Relaxed structures: P-43m Cu3VS4(100) on I41/amd TiO2(112)

2 cells of Cu3VS4(100) on 2 of TiO2(112), with [011] along [3-1-1]; the film is strained by +2.2% and +0.2% in the plane and −0.4% along its normal. The learned potential PET-MAD placed the film on the substrate, for up to three pairs of terminations. DFT then relaxed up to 6 Å on each side of the interface, with the rest of the substrate held and the rest of the film rigid, and the same atoms of each slab alone.

The strained slab of P-43m Cu3VS4(100) alone (30 Cu, 40 S and 10 V atoms), relaxed in r2SCAN+rVV10:
80
Lattice="5.3533 5.4594 0 -5.3533 5.4594 0 0 0 40.32" pbc="T T F"
Cu -0.74 5.97 7.098
S 0.524 1.792 8.244
S 3.359 4.687 8.242
S -2.026 4.657 8.262
S 0.553 7.279 8.26
Cu -0.698 3.229 9.522
Cu 1.948 5.927 9.516
Cu -3.418 6.01 9.519
V 4.618 5.969 9.462
Cu -0.774 8.71 9.521
V -0.736 5.969 9.564
S 0.534 4.679 10.799
S -2.004 7.26 10.8
S 3.347 7.253 10.76
S 0.535 10.144 10.761
Cu -0.731 5.973 12.19
Cu 4.621 5.973 12.159
S 0.537 1.804 13.572
S -1.999 4.682 13.571
S 3.354 4.682 13.571
S 0.537 7.263 13.572
Cu -0.736 3.241 14.838
Cu -3.407 5.97 14.835
V -0.73 5.972 14.835
Cu 1.946 5.97 14.835
V 4.623 5.972 14.835
Cu -0.736 8.7 14.838
S 0.536 4.682 16.101
S -2.003 7.258 16.1
S 3.35 7.258 16.1
S 0.536 10.141 16.101
Cu -0.731 5.972 17.496
Cu 4.622 5.972 17.496
S 0.537 1.804 18.895
S -1.999 4.682 18.895
S 3.354 4.682 18.895
S 0.537 7.263 18.895
Cu -0.736 3.241 20.161
Cu -3.407 5.97 20.158
V -0.73 5.972 20.158
Cu 1.946 5.97 20.158
V 4.623 5.972 20.158
Cu -0.736 8.7 20.161
S 0.536 4.682 21.424
S -2.003 7.258 21.423
S 3.35 7.258 21.423
S 0.536 10.141 21.424
Cu -0.731 5.972 22.819
Cu 4.622 5.972 22.819
S 0.537 1.804 24.219
S -1.999 4.682 24.218
S 3.354 4.682 24.218
S 0.537 7.263 24.219
Cu -0.736 3.241 25.485
Cu -3.407 5.97 25.482
V -0.73 5.972 25.481
Cu 1.946 5.97 25.482
V 4.623 5.972 25.481
Cu -0.736 8.7 25.485
S 0.536 4.682 26.747
S -2.003 7.258 26.746
S 3.35 7.258 26.746
S 0.536 10.141 26.747
Cu 4.622 5.974 28.126
Cu -0.727 5.976 28.163
S 0.535 1.802 29.523
S 3.359 4.688 29.529
S -1.996 4.688 29.572
S 0.54 7.259 29.568
Cu -0.687 3.251 30.814
Cu 1.944 5.939 30.813
Cu -3.398 6.02 30.809
V 4.628 5.974 30.76
Cu -0.768 8.696 30.811
V -0.727 5.973 30.869
S 0.529 4.697 32.09
S -1.983 7.247 32.09
S 3.335 7.287 32.068
S 0.564 10.121 32.069
Cu 4.622 5.971 33.232
